Relaxed point defects in TaV2C2 (R-3m)

Each is one defect in a periodic cell, named by the atoms that it adds and removes. Nearby atoms may have rearranged, and its site needn't be the most stable one. Unless it was free, the lattice is the bulk crystal's, which may come from another functional.

Cr in place of one V atom (C32CrTa16V31), relaxed in PBEsol:
80
Lattice="6.0091 -3.4694 -6.9601 0 6.9387 -6.9601 6.0091 3.4694 6.9601" pbc="T T T"
Ta 6.009 3.469 -13.917
V 6.009 1.739 -11.53
V 4.511 4.334 -11.53
V 7.507 4.334 -11.53
Cr 6.009 3.469 -9.282
C 6.009 0.003 -8.324
C 4.512 2.605 -8.335
C 7.506 2.605 -8.335
C 3.007 5.203 -8.324
C 6.009 5.198 -8.335
C 9.012 5.203 -8.324
Ta 4.508 -0.868 -6.958
Ta 7.511 -0.868 -6.958
Ta 3.009 1.737 -6.964
Ta 6.009 1.737 -6.967
Ta 9.009 1.737 -6.964
Ta 1.502 4.338 -6.958
Ta 4.509 4.335 -6.967
Ta 7.509 4.335 -6.967
Ta 10.516 4.338 -6.958
Ta 3.004 6.938 -6.958
Ta 6.009 6.934 -6.964
Ta 9.014 6.938 -6.958
C 6.009 -1.734 -5.591
C 4.509 0.869 -5.6
C 7.509 0.869 -5.6
C 3.007 3.47 -5.6
C 6.009 3.469 -5.602
C 9.011 3.47 -5.6
C 1.503 6.071 -5.591
C 4.507 6.069 -5.6
C 7.511 6.069 -5.6
C 10.515 6.071 -5.591
V 3.006 -0.001 -4.579
V 6.009 0.003 -4.578
V 9.012 -0.001 -4.579
V 1.502 2.604 -4.579
V 4.508 2.603 -4.582
V 7.51 2.603 -4.582
V 10.516 2.604 -4.579
V 3.007 5.203 -4.578
V 6.009 5.203 -4.582
V 9.011 5.203 -4.578
V 4.505 7.805 -4.579
V 7.513 7.805 -4.579
V 4.51 -0.872 -2.386
V 7.509 -0.872 -2.386
V 3.005 1.735 -2.38
V 6.009 1.736 -2.381
V 9.013 1.735 -2.38
V 1.5 4.341 -2.386
V 4.508 4.336 -2.381
V 7.511 4.336 -2.381
V 10.519 4.341 -2.386
V 2.999 6.939 -2.386
V 6.009 6.938 -2.38
V 9.019 6.939 -2.386
C 1.502 0.867 -1.36
C 4.506 0.866 -1.364
C 7.512 0.866 -1.364
C 10.516 0.867 -1.36
C 3.003 3.469 -1.364
C 6.009 3.469 -1.362
C 9.015 3.469 -1.364
C 4.506 6.073 -1.364
C 7.512 6.073 -1.364
C 6.009 8.674 -1.36
Ta 4.506 2.601 0.001
Ta 7.512 2.601 0.001
Ta 6.009 5.205 0.001
C 3.002 1.733 1.366
C 6.009 1.73 1.359
C 9.016 1.733 1.366
C 4.503 4.339 1.359
C 7.515 4.339 1.359
C 6.009 6.942 1.366
V 6.009 3.469 2.38
V 4.508 2.603 4.581
V 7.51 2.603 4.581
V 6.009 5.203 4.581
